Relaxed structures: P4/mmm MnIr(101) on P21/c La2Si2O7(001)

2 cells of MnIr(101) on 1 of La2Si2O7(001), with [010] along [100]; the film is strained by −0.6% and −3.2% in the plane and +2.1% along its normal. The learned potential PET-MAD placed the film on the substrate, for up to three pairs of terminations. DFT then relaxed up to 6 Å on each side of the interface, with the rest of the substrate held and the rest of the film rigid, and the same atoms of each slab alone.

The strained slab of P4/mmm MnIr(101) alone (24 Ir and 24 Mn atoms), relaxed in r2SCAN+rVV10:
48
Lattice="5.4243 0 0 0 8.7458 0 0 0 25.6" pbc="T T F"
Mn 2.696 0.887 7.257
Mn 5.408 0.887 7.257
Mn 2.696 5.26 7.257
Mn 5.408 5.26 7.257
Ir 1.339 3.084 7.419
Ir 4.051 3.084 7.419
Ir 1.339 7.457 7.419
Ir 4.051 7.457 7.419
Mn 2.696 3.662 9.548
Mn 5.408 3.662 9.548
Mn 2.696 8.035 9.548
Mn 5.408 8.035 9.548
Ir 1.339 1.469 9.554
Ir 4.051 1.469 9.554
Ir 1.339 5.842 9.554
Ir 4.051 5.842 9.554
Mn 2.696 2.026 11.727
Mn 5.408 2.026 11.727
Ir 1.339 4.214 11.739
Ir 4.051 4.214 11.739
Mn 2.696 6.399 11.727
Mn 5.408 6.399 11.727
Ir 1.339 8.587 11.739
Ir 4.051 8.587 11.739
Mn 2.696 0.381 13.91
Mn 5.408 0.381 13.91
Ir 1.339 2.568 13.91
Ir 4.051 2.568 13.91
Mn 2.696 4.754 13.91
Mn 5.408 4.754 13.91
Ir 1.339 6.941 13.91
Ir 4.051 6.941 13.91
Ir 1.339 0.972 16.128
Ir 4.051 0.972 16.128
Mn 2.696 3.158 16.128
Mn 5.408 3.158 16.128
Ir 1.339 5.345 16.128
Ir 4.051 5.345 16.128
Mn 2.696 7.531 16.128
Mn 5.408 7.531 16.128
Mn 2.696 1.562 18.347
Mn 5.408 1.562 18.347
Ir 1.339 3.748 18.347
Ir 4.051 3.748 18.347
Mn 2.696 5.934 18.347
Mn 5.408 5.934 18.347
Ir 1.339 8.121 18.347
Ir 4.051 8.121 18.347

The interface (24 Ir, 12 La, 24 Mn, 42 O and 12 Si atoms), relaxed in r2SCAN+rVV10:
114
Lattice="5.4243 0 0 0 8.7458 0 0 0 48" pbc="T T F"
O 5.419 4.089 7.257
O 2.74 3.845 7.426
La 1.495 5.597 7.507
Si 4.106 4.247 8.156
O 3.914 5.895 8.392
O 4.29 3.49 9.589
O 1.218 6.728 9.554
O 0.071 1.001 9.843
La 4.183 7.782 9.79
O 3.008 1.152 10.178
Si 4.346 2.062 10.361
Si 1.401 6.577 11.16
O 1.389 5.036 11.633
O 2.753 7.328 11.651
O 0.139 7.409 11.796
La 1.412 0.993 11.904
O 4.686 2.287 11.938
O 1.965 2.873 13.075
Si 1.575 4.435 13.138
La 4.201 7.076 13.825
O 0.219 4.668 14.019
O 2.808 5.109 13.953
O 2.728 0.295 14.116
O 0.138 0.736 14.182
La 4.169 2.703 14.309
Si 1.371 0.062 14.996
O 0.981 7.246 15.06
O 3.78 6.428 16.124
La 1.494 5.317 16.18
O 2.77 3.097 16.315
O 1.542 0.685 16.489
O 0.181 3.019 16.572
Si 1.545 2.225 16.996
Si 4.066 6.52 17.707
O 0.006 5.727 18.131
O 4.07 8.061 18.213
O 2.841 5.648 18.388
La 4.117 3.428 18.523
O 1.832 2.318 18.579
O 4.63 1.5 19.643
Si 4.24 8.684 19.707
La 1.442 6.043 20.394
O 0.049 8.01 20.521
O 2.884 8.451 20.587
O 5.393 4.078 20.684
O 2.803 3.637 20.75
La 1.41 1.67 20.877
Si 4.035 4.327 21.557
O 3.631 5.88 21.602
O 0.924 6.473 22.756
La 4.197 7.783 22.765
O 0.018 1.354 22.928
O 2.797 1.434 23.018
O 4.197 3.725 23.08
Si 4.154 2.168 23.517
Si 1.272 6.756 24.311
O 2.602 7.67 24.501
O 0.114 7.79 24.832
La 1.415 0.996 24.96
O 4.236 1.95 25.127
O 1.37 5.368 25.145
O 1.505 3.039 26.336
Si 1.427 4.664 26.593
La 4.106 3.148 27.119
O 2.751 5.062 27.439
O 0.094 4.995 27.451
Mn 0.067 5.249 29.407
Mn 2.764 5.26 29.402
Mn 0.061 0.845 29.598
Mn 2.768 0.842 29.601
Ir 4.128 7.418 29.948
Ir 1.415 3.019 29.959
Ir 4.126 3.021 29.98
Ir 1.414 7.415 29.957
Ir 1.415 5.345 31.814
Ir 4.127 5.324 31.796
Ir 1.414 0.975 31.945
Ir 4.127 0.987 31.948
Mn 0.081 3.184 32.089
Mn 2.748 3.184 32.089
Mn 0.051 7.546 32.066
Mn 2.779 7.546 32.066
Mn 0.06 1.579 34.146
Mn 2.768 1.579 34.145
Mn 0.055 5.947 34.092
Mn 2.774 5.947 34.092
Ir 1.415 3.786 34.208
Ir 4.127 3.777 34.194
Ir 1.415 8.143 34.2
Ir 4.127 8.147 34.203
Ir 1.414 2.145 36.355
Ir 4.127 2.145 36.355
Mn 0.058 4.331 36.355
Mn 2.771 4.331 36.355
Ir 1.414 6.518 36.355
Ir 4.127 6.518 36.355
Mn 0.058 8.704 36.355
Mn 2.771 8.704 36.355
Ir 1.414 0.548 38.573
Ir 4.127 0.548 38.573
Mn 0.058 2.735 38.573
Mn 2.771 2.735 38.573
Ir 1.414 4.921 38.573
Ir 4.127 4.921 38.573
Mn 0.058 7.108 38.573
Mn 2.771 7.108 38.573
Mn 0.058 1.139 40.792
Mn 2.771 1.139 40.792
Ir 1.414 3.325 40.792
Ir 4.127 3.325 40.792
Mn 0.058 5.511 40.792
Mn 2.771 5.511 40.792
Ir 1.414 7.698 40.792
Ir 4.127 7.698 40.792
